Relaxed structures from a DFT study of a Si dangling bond (backed by three N) near the interface of Si3N4 on the polar faces of GaN

They can include metastable forms and reference structures, such as a clean host or a free molecule. Learned potentials proposed many of the starting structures, and made any amorphous part.

A reaction's end (FGa75H21N146Si50, net moment 1 μB), relaxed in r2SCAN:
293
Lattice="11.4786 0 0 -0.4415 11.4701 0 -0.2932 -0.2245 23.9293" pbc="T T T"
H 7.256 10.318 0.016
N 10.158 1.228 0.446
N 0.031 6.628 0.544
N 9.186 4.402 0.69
N 1.686 0.431 0.841
N 6.994 1.965 0.798
N 3.84 2.713 0.845
N 0.761 3.562 0.842
N 6.131 4.98 0.772
N 2.168 8.856 0.83
N 10.539 9.634 0.781
N 4.305 11.091 0.784
N 3.058 5.775 0.865
N 8.305 7.354 0.924
N 5.264 8.078 0.891
N 7.42 10.404 1.008
Ga 8.739 2.497 1.254
Ga 10.134 7.839 1.347
Ga 9.233 10.971 1.318
Ga 6.531 0.273 1.448
Ga 0.403 1.676 1.362
Ga 5.693 3.17 1.413
Ga 10.952 4.873 1.422
Ga 4.752 6.262 1.417
Ga 1.784 7.028 1.364
Ga 0.842 10.181 1.386
Ga 3.373 0.9 1.457
Ga 2.584 4.085 1.467
Ga 7.847 5.561 1.461
Ga 3.918 9.338 1.491
Ga 6.999 8.615 1.552
N 0.357 1.74 3.338
N 8.798 2.504 3.271
N 10.969 4.832 3.341
N 10.107 7.847 3.309
N 9.222 10.937 3.297
N 6.535 0.197 3.401
N 3.475 0.947 3.406
N 5.656 3.26 3.371
N 2.571 4.002 3.409
N 7.877 5.55 3.381
N 4.816 6.317 3.385
N 1.694 7.09 3.35
N 3.911 9.364 3.41
N 0.816 10.123 3.36
N 7.003 8.613 3.458
Ga 1.683 0.45 3.988
Ga 10.093 1.236 3.992
Ga 7.014 1.996 3.961
Ga 3.902 2.734 4.029
Ga 0.804 3.509 3.998
Ga 9.212 4.268 3.983
Ga 6.103 5.03 4.02
Ga 3.025 5.807 3.983
Ga -0.051 6.603 4.016
Ga 8.352 7.336 4.015
Ga 2.123 8.862 4.02
Ga 10.532 9.646 3.975
Ga 7.457 10.427 4.005
Ga 5.231 8.084 4.056
Ga 4.346 11.157 4.055
N 7.009 1.988 5.931
N 9.217 4.275 5.933
N 3.024 5.806 5.948
N 10.53 9.648 5.935
N 1.689 0.457 5.96
N 10.095 1.224 5.956
N 3.904 2.744 5.979
N 0.811 3.511 5.953
N 6.117 5.034 5.961
N -0.064 6.584 5.962
N 8.345 7.345 5.956
N 5.229 8.097 5.99
N 2.132 8.876 5.968
N 7.456 10.415 5.957
N 4.345 11.16 5.998
Ga 6.562 0.209 6.598
Ga 3.448 0.966 6.621
Ga 0.382 1.732 6.623
Ga 8.765 2.493 6.586
Ga 5.675 3.245 6.592
Ga 2.578 4.024 6.6
Ga 10.982 4.789 6.59
Ga 7.886 5.554 6.563
Ga 4.786 6.301 6.599
Ga 1.714 7.086 6.593
Ga 10.105 7.879 6.6
Ga 7.006 8.626 6.576
Ga 3.896 9.371 6.611
Ga 0.81 10.151 6.62
Ga 9.218 10.911 6.609
N 8.762 2.498 8.538
N 5.67 3.239 8.543
N 10.995 4.792 8.541
N 7.883 5.567 8.5
N 4.792 6.29 8.546
N 1.721 7.09 8.534
N 10.112 7.906 8.549
N 7 8.629 8.519
N 6.55 0.196 8.56
N 3.448 0.968 8.575
N 0.392 1.729 8.595
N 2.58 4.02 8.558
N 3.895 9.358 8.55
N 0.819 10.15 8.591
N 9.217 10.91 8.569
Ga 9.209 4.302 9.127
Ga -0.05 6.602 9.137
Ga 8.338 7.356 9.12
Ga 5.237 8.084 9.14
Ga 10.089 1.229 9.194
Ga 6.996 1.982 9.187
Ga 3.901 2.752 9.216
Ga 0.836 3.515 9.24
Ga 6.132 5.019 9.157
Ga 3.017 5.802 9.198
Ga 2.137 8.861 9.222
Ga 7.446 10.399 9.187
Ga 4.32 11.143 9.174
Ga 1.71 0.444 9.282
Ga 10.549 9.681 9.283
N 8.349 7.378 11.035
N 10.068 1.244 11.133
N 9.203 4.342 11.05
N 6.146 4.988 11.108
N 3.01 5.803 11.143
N -0.054 6.635 11.055
N 5.25 8.05 11.076
N 4.28 11.097 11.11
N 6.998 1.965 11.155
N 3.9 2.759 11.17
N 0.831 3.528 11.237
N 2.149 8.835 11.179
N 7.432 10.397 11.156
N 1.721 0.429 11.264
N 10.558 9.744 11.316
Ga 6.478 0.161 11.71
Ga 8.779 2.566 11.696
Ga 10.966 4.869 11.652
Ga 7.877 5.624 11.715
Ga 4.801 6.255 11.704
Ga 10.098 7.898 11.728
Ga 7.003 8.589 11.703
Ga 3.936 9.286 11.748
Ga 5.671 3.221 11.775
Ga 1.68 7.052 11.814
Ga 3.493 0.966 11.864
Ga 0.355 1.712 11.851
Ga 2.607 4.053 11.92
Ga 9.131 11.002 11.866
Ga 0.932 10.106 12.008
H 3.759 1.122 13.444
H 0.214 1.517 13.387
N 6.103 0.006 13.541
N 8.96 2.948 13.547
N 10.804 5.198 13.585
N 8.09 5.771 13.631
N 5.013 6.105 13.602
N 10.007 7.816 13.624
N 6.991 8.277 13.592
N 1.41 7.125 13.737
N 4.063 8.684 13.741
N 2.951 4.27 13.794
N 9.03 -0.005 13.93
N 5.579 3.14 13.867
H -0.005 4.532 14.003
N 1.569 9.815 13.959
H 6.55 3.392 14.091
Si 9.161 4.569 14.08
Si 8.411 7.414 14.145
H 4.267 9.621 14.123
Si 5.501 7.612 14.194
Si -0.209 6.834 14.263
Si 4.553 4.652 14.353
H 0.446 2.647 14.452
Si 2.387 8.338 14.475
H 9.322 10.962 14.481
Si 5.599 1.333 14.575
Si 6.961 11.182 14.608
Si 8.842 1.716 14.713
N 0.553 3.389 15.149
N 7.259 1.378 15.275
Si 2.177 3.894 15.261
Si 0.898 10.593 15.256
N 1.522 0.799 15.511
N 9.216 4.32 15.746
N 10.674 10.632 15.685
N 3.371 2.73 15.848
N 8.485 7.855 15.847
N 4.661 0.451 15.906
N 10.1 1.827 15.916
N 5.697 7.66 15.905
N 6.588 10.178 15.909
N -0.378 6.786 16.014
N 4.691 4.833 16.085
Si 10.621 3.451 16.178
N 2.805 8.044 16.168
Si -0.102 0.793 16.29
Si 3.024 1.168 16.283
H 9.017 5.096 16.362
N 1.946 5.247 16.386
Si 7.059 8.599 16.423
Si 9.814 7.579 16.899
Si 4.372 7.936 16.884
N 1.298 10.024 16.9
Si 5.285 10.863 16.92
Si 4.54 3.338 16.982
H 6.428 2.062 17.072
Si 3.433 5.378 17.195
Si 0.502 5.746 17.153
Si -0.355 10.185 17.305
N 4.262 9.569 17.542
N 11.09 4.193 17.62
F 6.966 5.769 17.629
Si 2.516 9.167 17.615
N 5.696 2.356 17.724
N 2.596 1.343 17.931
N 10.316 8.903 17.949
N -0.138 0.299 18.013
N 9.444 6.418 18.096
N 4.013 6.703 18.113
N 7.163 8.796 18.12
N 6.864 0.116 18.179
N 3.493 3.995 18.199
H 2.052 0.602 18.345
H 5.751 7.032 18.519
N 0.634 6.745 18.587
H 8.763 2.133 18.679
Si 8.014 5.929 18.814
Si 2.674 2.721 18.941
Si 7.38 10.35 18.891
N 9.673 2.185 19.131
Si 10.11 3.858 19.076
Si 5.918 1.266 19.155
N 2.116 8.847 19.347
Si 10.377 0.662 19.433
N 8.411 4.395 19.398
Si 10.604 6.509 19.383
N 8.985 10.659 19.528
Si 6.452 8.054 19.626
Si 10.114 9.284 19.652
Si 4.271 6.268 19.871
N 4.981 -0.073 19.957
N 1.302 3.015 19.974
Si 1.619 7.262 19.951
N 3.817 2.294 20.125
N 10.966 4.974 20.081
N 5.426 4.895 20.179
N 7.51 6.835 20.2
N 2.569 5.845 20.293
N 9.908 7.756 20.325
N 6.62 9.7 20.296
N 6.406 2.468 20.373
N 4.862 7.912 20.358
N 2.147 0.313 20.512
Si 7.129 4.024 20.458
Si 1.145 4.643 20.631
N -0.022 9.875 20.609
Si 1.723 10.059 20.597
Si 3.781 0.734 20.801
Si 4.9 3.36 20.763
Si 4.788 9.724 20.816
N 10.998 0.919 21.149
Si 1.136 1.587 21.066
H -0.385 10.684 21.13
Si 8.687 7.346 21.456
H 0.172 8.224 21.527
N 0.71 7.358 21.566
N 3.137 9.878 21.692
Si 7.254 10.055 21.895
N 8.37 0.251 22.145
N 7.362 4.294 22.191
N 0.781 4.82 22.337
N 8.191 8.708 22.315
N 4.517 3.632 22.421
N 9.549 6.009 22.358
N 5.536 10.145 22.407
H 7.571 0.779 22.516
N 4.085 0.937 22.477
Si 9.803 1.24 22.502
N 1.679 2.293 22.547
N 10.121 3.021 22.522
H 5.5 6.116 22.572
Si -0.162 6.227 22.652
Si 8.972 4.384 22.844
Si 5.785 4.718 22.954
Si 4.056 10.825 22.964
Si 3.431 2.401 23.053
Si 0.381 3.342 23.05
H 1.933 8.631 23.738
H 10.177 9.394 23.689
H 7.959 7.287 23.841
H 5.007 7.906 23.801

A reaction's end (FGa75H21N146Si50, net moment 1 μB), relaxed in r2SCAN under constraints:
293
Lattice="11.4786 0 0 -0.4415 11.4701 0 -0.2932 -0.2245 23.9293" pbc="T T T"
H 7.261 10.291 0.025
N 10.165 1.233 0.444
N 0.05 6.631 0.562
N 9.191 4.407 0.695
N 1.692 0.432 0.842
N 6.998 1.968 0.802
N 3.844 2.713 0.846
N 0.77 3.568 0.842
N 6.138 4.982 0.775
N 2.176 8.857 0.833
N 10.546 9.635 0.787
N 4.31 11.09 0.782
N 3.066 5.777 0.87
N 8.31 7.355 0.937
N 5.272 8.079 0.897
N 7.424 10.405 1.015
Ga 8.744 2.5 1.251
Ga 9.239 10.972 1.315
Ga 6.536 0.274 1.445
Ga 0.408 1.679 1.357
Ga 5.697 3.172 1.413
Ga 10.959 4.876 1.425
Ga 4.76 6.263 1.419
Ga 1.796 7.031 1.376
Ga 10.143 7.84 1.352
Ga 0.848 10.182 1.383
Ga 3.379 0.899 1.455
Ga 2.59 4.087 1.468
Ga 7.853 5.559 1.468
Ga 3.925 9.339 1.492
Ga 7.005 8.617 1.562
N 0.361 1.741 3.336
N 8.801 2.504 3.27
N 10.973 4.832 3.345
N 10.111 7.846 3.314
N 9.225 10.938 3.297
N 6.537 0.196 3.4
N 3.478 0.947 3.406
N 5.658 3.26 3.373
N 2.575 4.002 3.411
N 7.879 5.549 3.387
N 4.82 6.317 3.388
N 1.699 7.09 3.358
N 3.914 9.364 3.412
N 0.82 10.122 3.36
N 7.006 8.613 3.466
Ga 1.686 0.449 3.985
Ga 10.096 1.236 3.989
Ga 7.017 1.995 3.958
Ga 3.904 2.733 4.028
Ga 0.808 3.508 3.997
Ga 9.216 4.266 3.983
Ga 6.105 5.029 4.021
Ga 3.03 5.806 3.985
Ga -0.047 6.603 4.017
Ga 8.356 7.336 4.018
Ga 2.127 8.863 4.022
Ga 10.536 9.647 3.974
Ga 7.461 10.428 4.004
Ga 5.233 8.084 4.059
Ga 4.349 11.157 4.055
N 7.009 1.985 5.93
N 9.217 4.273 5.933
N 3.024 5.804 5.95
N 10.532 9.646 5.934
N 1.69 0.455 5.959
N 10.096 1.221 5.953
N 3.903 2.741 5.979
N 0.812 3.509 5.953
N 6.116 5.032 5.963
N -0.063 6.582 5.963
N 8.346 7.344 5.958
N 5.228 8.095 5.993
N 2.133 8.875 5.971
N 7.456 10.413 5.956
N 4.345 11.158 5.999
Ga 6.562 0.206 6.595
Ga 3.448 0.963 6.62
Ga 0.382 1.729 6.619
Ga 8.766 2.49 6.581
Ga 5.675 3.242 6.588
Ga 2.579 4.022 6.598
Ga 10.983 4.788 6.586
Ga 7.886 5.552 6.559
Ga 4.785 6.299 6.599
Ga 1.715 7.085 6.593
Ga 10.106 7.878 6.599
Ga 7.006 8.624 6.575
Ga 3.896 9.37 6.613
Ga 0.81 10.15 6.62
Ga 9.218 10.909 6.606
N 8.76 2.492 8.533
N 5.666 3.235 8.541
N 10.994 4.79 8.537
N 7.879 5.565 8.496
N 4.787 6.288 8.547
N 1.719 7.088 8.535
N 10.11 7.904 8.548
N 6.995 8.626 8.519
N 6.547 0.189 8.557
N 3.446 0.964 8.576
N 0.391 1.725 8.592
N 2.577 4.018 8.558
N 3.891 9.355 8.553
N 0.816 10.147 8.592
N 9.215 10.904 8.566
Ga 9.206 4.299 9.116
Ga 6.129 5.017 9.149
Ga -0.053 6.601 9.134
Ga 8.335 7.354 9.115
Ga 5.234 8.081 9.14
Ga 10.088 1.221 9.187
Ga 6.993 1.974 9.175
Ga 3.896 2.748 9.21
Ga 0.831 3.511 9.233
Ga 3.012 5.8 9.198
Ga 2.133 8.858 9.223
Ga 7.445 10.394 9.187
Ga 4.319 11.139 9.176
Ga 1.706 0.44 9.282
Ga 10.546 9.677 9.284
N 9.198 4.337 11.036
N 8.344 7.376 11.028
N 10.066 1.232 11.124
N 6.989 1.953 11.141
N 6.139 4.984 11.101
N 3.003 5.801 11.148
N -0.059 6.635 11.052
N 5.243 8.043 11.078
N 4.276 11.091 11.114
N 3.892 2.755 11.17
N 0.824 3.523 11.23
N 2.142 8.831 11.181
N 7.429 10.389 11.157
N 1.716 0.426 11.265
N 10.553 9.738 11.319
Ga 10.958 4.867 11.639
Ga 6.477 0.15 11.713
Ga 8.774 2.555 11.671
Ga 5.671 3.212 11.746
Ga 7.873 5.62 11.703
Ga 4.798 6.248 11.701
Ga 10.089 7.892 11.732
Ga 6.999 8.581 11.703
Ga 3.928 9.279 11.749
Ga 0.346 1.708 11.848
Ga 1.669 7.051 11.821
Ga 3.487 0.96 11.864
Ga 2.593 4.049 11.903
Ga 9.127 10.996 11.871
Ga 0.925 10.102 12.012
H 3.753 1.117 13.443
H 0.208 1.529 13.388
N 6.113 -0.003 13.548
N 8.945 2.937 13.51
N 10.798 5.195 13.566
N 8.077 5.761 13.611
N 5.003 6.082 13.612
N 9.989 7.807 13.626
N 6.974 8.261 13.588
N 1.396 7.122 13.746
N 4.05 8.669 13.742
N 2.926 4.26 13.799
N 9.033 -0.007 13.934
N 5.573 3.128 13.858
H -0.016 4.529 13.986
Si 9.157 4.561 14.049
N 1.566 9.817 13.964
H 6.543 3.396 14.071
H 4.262 9.604 14.125
Si 8.394 7.399 14.153
Si 5.487 7.603 14.191
Si 4.535 4.608 14.302
Si -0.228 6.829 14.271
H 0.419 2.666 14.456
Si 2.373 8.334 14.487
H 9.332 10.97 14.485
Si 5.616 1.324 14.574
Si 6.971 11.174 14.622
Si 8.845 1.73 14.704
N 0.526 3.405 15.156
N 7.264 1.381 15.279
Si 2.138 3.907 15.267
Si 0.9 10.609 15.257
N 1.528 0.821 15.5
N 9.252 4.347 15.694
N 10.677 10.655 15.678
N 8.47 7.875 15.845
N 4.66 0.481 15.903
N 10.095 1.836 15.918
N 3.368 2.783 15.86
N 5.677 7.648 15.903
N 6.58 10.169 15.923
N -0.39 6.794 16.022
N 4.739 4.828 16.102
Si 10.59 3.472 16.188
N 2.793 8.039 16.178
Si -0.103 0.812 16.289
Si 3.023 1.198 16.268
H 8.53 4.767 16.295
H 5.705 5.266 16.339
N 1.936 5.25 16.404
Si 7.039 8.579 16.441
F 7.072 5.25 16.747
Si 9.782 7.564 16.906
Si 4.367 7.935 16.902
N 1.29 10.043 16.901
Si 5.277 10.868 16.923
Si 4.524 3.307 17.033
H 6.432 2.076 17.082
Si 0.466 5.753 17.165
Si 3.381 5.395 17.263
Si -0.369 10.198 17.3
N 4.242 9.584 17.526
N 11.067 4.205 17.631
Si 2.503 9.173 17.607
N 5.697 2.35 17.741
N 2.601 1.363 17.921
N 10.3 8.915 17.942
N -0.143 0.323 18.007
N 9.372 6.452 18.125
N 4.074 6.684 18.095
N 7.101 8.774 18.149
N 6.864 0.117 18.18
N 3.484 3.995 18.216
H 2.077 0.602 18.33
N 0.592 6.742 18.601
H 8.724 2.141 18.68
Si 7.875 6.033 18.83
Si 7.381 10.352 18.892
Si 2.659 2.717 18.963
N 9.632 2.215 19.133
Si 10.034 3.904 19.059
Si 5.933 1.262 19.174
N 8.334 4.447 19.343
N 2.111 8.844 19.336
Si 10.361 0.694 19.424
Si 10.544 6.52 19.391
N 8.987 10.677 19.512
Si 10.121 9.301 19.649
Si 6.532 8.071 19.703
Si 4.29 6.277 19.838
Si 1.601 7.265 19.948
N 4.994 -0.067 19.961
N 1.29 3.024 19.976
N 3.812 2.298 20.135
N 10.913 4.981 20.091
N 5.424 4.897 20.18
N 2.567 5.858 20.261
N 4.907 7.913 20.264
N 6.656 9.724 20.324
N 6.405 2.474 20.382
Si 7.115 4.047 20.45
N 7.531 6.867 20.365
N 9.923 7.788 20.35
N 2.154 0.32 20.509
Si 1.111 4.653 20.616
N -0.012 9.896 20.596
Si 1.73 10.062 20.585
Si 3.787 0.732 20.806
Si 4.9 3.361 20.771
Si 4.811 9.719 20.806
N 10.993 0.938 21.141
Si 1.133 1.591 21.066
H -0.374 10.705 21.117
Si 8.733 7.405 21.526
H 0.18 8.233 21.54
N 0.725 7.371 21.582
N 3.155 9.875 21.672
Si 7.281 10.104 21.919
N 8.361 0.307 22.136
N 7.371 4.303 22.19
N 0.787 4.829 22.329
N 4.525 3.632 22.428
N 9.572 6.039 22.397
N 8.264 8.799 22.364
N 5.547 10.143 22.409
N 4.087 0.935 22.481
H 7.555 0.852 22.465
Si 9.805 1.267 22.501
N 1.682 2.296 22.546
N 10.129 3.04 22.528
H 5.495 6.117 22.576
Si -0.141 6.239 22.669
Si 8.98 4.406 22.847
Si 0.388 3.352 23.049
Si 5.795 4.722 22.956
Si 4.065 10.821 22.96
Si 3.435 2.401 23.055
H 1.939 8.625 23.74
H 10.163 9.393 23.696
H 5.018 7.908 23.806
H 7.96 7.277 23.856

A reaction's end (FGa75H21N146Si50, net moment 1 μB), relaxed in r2SCAN:
293
Lattice="11.4786 0 0 -0.4415 11.4701 0 -0.2932 -0.2245 23.9293" pbc="T T T"
H 7.248 10.304 0.024
N 10.164 1.233 0.448
N 0.036 6.63 0.546
N 9.188 4.406 0.692
N 1.689 0.433 0.842
N 6.997 1.967 0.799
N 3.843 2.713 0.844
N 0.766 3.566 0.843
N 6.133 4.981 0.771
N 2.171 8.857 0.832
N 10.542 9.636 0.784
N 4.306 11.091 0.784
N 3.061 5.777 0.867
N 8.307 7.356 0.928
N 5.268 8.079 0.895
N 7.421 10.405 1.012
Ga 8.741 2.499 1.255
Ga 10.138 7.841 1.349
Ga 9.236 10.974 1.318
Ga 6.533 0.275 1.449
Ga 0.407 1.679 1.363
Ga 5.695 3.171 1.413
Ga 10.955 4.876 1.424
Ga 4.755 6.263 1.417
Ga 1.788 7.03 1.367
Ga 0.845 10.183 1.387
Ga 3.376 0.901 1.458
Ga 2.587 4.086 1.468
Ga 7.848 5.561 1.463
Ga 3.92 9.339 1.493
Ga 7.002 8.616 1.559
N 0.359 1.742 3.339
N 8.8 2.506 3.272
N 10.971 4.834 3.343
N 10.109 7.848 3.311
N 9.224 10.939 3.298
N 6.536 0.198 3.402
N 3.477 0.949 3.407
N 5.657 3.261 3.372
N 2.574 4.003 3.41
N 7.878 5.551 3.382
N 4.818 6.318 3.386
N 1.696 7.091 3.352
N 3.913 9.365 3.412
N 0.818 10.124 3.361
N 7.005 8.614 3.463
Ga 1.684 0.451 3.989
Ga 10.095 1.238 3.993
Ga 7.016 1.997 3.962
Ga 3.904 2.735 4.03
Ga 0.806 3.51 4
Ga 9.214 4.269 3.984
Ga 6.105 5.031 4.022
Ga 3.027 5.808 3.984
Ga -0.049 6.604 4.017
Ga 8.355 7.337 4.017
Ga 2.124 8.863 4.022
Ga 10.534 9.648 3.976
Ga 7.459 10.429 4.006
Ga 5.232 8.085 4.058
Ga 4.347 11.159 4.056
N 7.011 1.989 5.932
N 9.218 4.276 5.934
N 3.024 5.807 5.948
N 10.532 9.649 5.935
N 1.69 0.459 5.961
N 10.096 1.225 5.956
N 3.905 2.744 5.979
N 0.812 3.512 5.955
N 6.118 5.034 5.963
N -0.063 6.585 5.963
N 8.346 7.346 5.957
N 5.229 8.098 5.991
N 2.132 8.878 5.97
N 7.457 10.416 5.958
N 4.346 11.161 6
Ga 6.563 0.21 6.599
Ga 3.449 0.967 6.622
Ga 0.383 1.733 6.625
Ga 8.766 2.494 6.587
Ga 5.676 3.245 6.593
Ga 2.58 4.025 6.6
Ga 10.983 4.79 6.591
Ga 7.887 5.555 6.564
Ga 4.787 6.301 6.6
Ga 1.715 7.088 6.594
Ga 10.106 7.88 6.601
Ga 7.007 8.627 6.576
Ga 3.897 9.373 6.612
Ga 0.811 10.153 6.621
Ga 9.219 10.913 6.61
N 8.762 2.499 8.539
N 5.67 3.239 8.543
N 10.995 4.793 8.543
N 7.883 5.568 8.5
N 4.791 6.291 8.546
N 1.72 7.092 8.534
N 10.112 7.908 8.55
N 7 8.629 8.519
N 6.551 0.197 8.56
N 3.448 0.97 8.577
N 0.392 1.729 8.598
N 2.58 4.021 8.558
N 3.895 9.359 8.551
N 0.82 10.152 8.593
N 9.218 10.911 8.57
Ga 9.208 4.303 9.128
Ga -0.051 6.604 9.137
Ga 8.338 7.357 9.12
Ga 5.237 8.085 9.14
Ga 10.089 1.229 9.196
Ga 6.996 1.981 9.189
Ga 3.901 2.753 9.216
Ga 0.836 3.516 9.24
Ga 6.131 5.02 9.156
Ga 3.016 5.803 9.198
Ga 2.137 8.862 9.223
Ga 7.447 10.399 9.187
Ga 4.321 11.144 9.174
Ga 1.71 0.445 9.285
Ga 10.549 9.682 9.285
N 8.349 7.38 11.034
N 10.067 1.245 11.136
N 9.201 4.342 11.052
N 6.144 4.987 11.106
N 3.007 5.804 11.143
N -0.056 6.639 11.056
N 5.249 8.05 11.075
N 4.28 11.096 11.11
N 6.996 1.962 11.157
N 3.9 2.76 11.171
N 0.831 3.529 11.236
N 2.148 8.836 11.179
N 7.434 10.395 11.154
N 1.723 0.432 11.271
N 10.558 9.745 11.318
Ga 10.966 4.871 11.647
Ga 6.48 0.155 11.712
Ga 8.777 2.566 11.698
Ga 7.873 5.627 11.713
Ga 4.799 6.254 11.703
Ga 10.095 7.9 11.733
Ga 7.002 8.589 11.703
Ga 3.935 9.285 11.75
Ga 5.672 3.221 11.777
Ga 1.678 7.053 11.816
Ga 3.497 0.968 11.859
Ga 0.353 1.715 11.853
Ga 2.605 4.054 11.921
Ga 9.13 11.002 11.869
Ga 0.932 10.106 12.012
H 3.8 1.129 13.447
H 0.208 1.524 13.39
N 6.1 -0.025 13.541
N 8.95 2.95 13.552
N 10.803 5.201 13.578
N 8.086 5.776 13.627
N 5.012 6.102 13.598
N 10 7.819 13.631
N 6.986 8.281 13.592
N 1.405 7.127 13.738
N 4.058 8.682 13.737
N 2.951 4.271 13.793
N 9.027 -0.011 13.932
N 5.578 3.134 13.86
H -0.008 4.534 13.998
N 1.565 9.815 13.959
H 6.549 3.378 14.09
Si 9.16 4.575 14.068
H 4.265 9.619 14.12
Si 8.403 7.418 14.15
Si 5.494 7.612 14.19
Si -0.214 6.836 14.265
Si 4.555 4.647 14.351
H 0.446 2.651 14.452
Si 2.385 8.336 14.479
H 9.324 10.96 14.48
Si 5.58 1.312 14.558
Si 6.958 11.164 14.614
Si 8.831 1.709 14.709
N 0.553 3.394 15.148
N 7.246 1.364 15.261
Si 2.176 3.899 15.262
Si 0.89 10.591 15.255
N 1.514 0.798 15.508
N 9.237 4.352 15.735
N 10.665 10.635 15.682
N 3.36 2.725 15.845
N 4.647 0.439 15.895
N 10.093 1.835 15.911
N 5.685 7.657 15.896
N 8.471 7.851 15.859
N 6.595 10.168 15.929
N -0.384 6.787 16.017
N 4.694 4.822 16.081
Si 10.623 3.457 16.175
N 2.802 8.04 16.166
Si -0.11 0.796 16.284
Si 3.015 1.164 16.281
H 9.055 5.13 16.352
N 1.951 5.249 16.389
Si 7.037 8.577 16.442
Si 9.808 7.579 16.901
Si 4.372 7.919 16.899
N 1.287 10.021 16.898
Si 5.27 10.854 16.915
Si 4.524 3.333 16.978
H 6.378 2.021 17.063
H 7.946 3.145 17.204
Si 3.443 5.389 17.2
Si 0.507 5.749 17.152
Si -0.365 10.189 17.302
N 4.249 9.569 17.533
N 11.082 4.2 17.62
Si 2.512 9.161 17.603
N 5.653 2.322 17.72
F 6.82 5.963 17.797
N 2.587 1.343 17.931
N 10.305 8.906 17.947
N -0.147 0.305 18.007
N 9.42 6.426 18.101
N 4.041 6.697 18.104
N 6.855 0.111 18.173
N 3.489 3.997 18.199
N 7.093 8.762 18.154
H 2.035 0.605 18.342
H 8.824 2.146 18.563
N 0.627 6.747 18.586
Si 2.672 2.721 18.939
Si 7.998 5.968 18.856
Si 7.377 10.355 18.881
N 9.665 2.195 19.144
Si 10.103 3.869 19.078
Si 5.915 1.261 19.154
N 2.116 8.847 19.342
Si 10.372 0.672 19.431
N 8.401 4.424 19.404
Si 10.6 6.511 19.383
N 8.984 10.662 19.513
Si 6.506 8.124 19.714
Si 10.116 9.289 19.651
Si 4.288 6.265 19.823
Si 1.625 7.262 19.945
N 4.98 -0.076 19.959
N 1.304 3.02 19.976
N 3.816 2.293 20.124
N 10.964 4.978 20.085
N 5.438 4.893 20.178
N 7.506 6.861 20.246
N 2.58 5.851 20.286
N 9.912 7.762 20.327
N 4.903 7.913 20.273
N 6.645 9.749 20.32
N 6.404 2.464 20.368
N 2.147 0.312 20.516
Si 7.126 4.018 20.459
Si 1.152 4.649 20.628
N -0.022 9.882 20.604
Si 1.724 10.057 20.59
Si 3.781 0.735 20.801
Si 4.899 3.361 20.758
Si 4.785 9.728 20.808
N 10.996 0.926 21.148
Si 1.136 1.59 21.065
H -0.382 10.692 21.124
Si 8.705 7.369 21.479
H 0.177 8.226 21.524
N 0.716 7.36 21.565
N 3.143 9.866 21.685
Si 7.265 10.09 21.92
N 8.368 0.28 22.154
N 7.366 4.291 22.192
N 0.788 4.825 22.336
N 8.211 8.742 22.324
N 4.52 3.629 22.419
N 9.553 6.02 22.366
N 5.535 10.139 22.409
H 7.568 0.818 22.509
N 4.083 0.933 22.477
Si 9.808 1.254 22.506
N 1.681 2.295 22.547
N 10.127 3.031 22.525
H 5.499 6.116 22.57
Si -0.153 6.232 22.654
Si 8.974 4.391 22.846
Si 5.787 4.718 22.951
Si 4.056 10.821 22.963
Si 3.433 2.399 23.053
Si 0.387 3.348 23.051
H 1.936 8.631 23.739
H 10.177 9.397 23.692
H 7.958 7.284 23.847
H 5.012 7.909 23.804
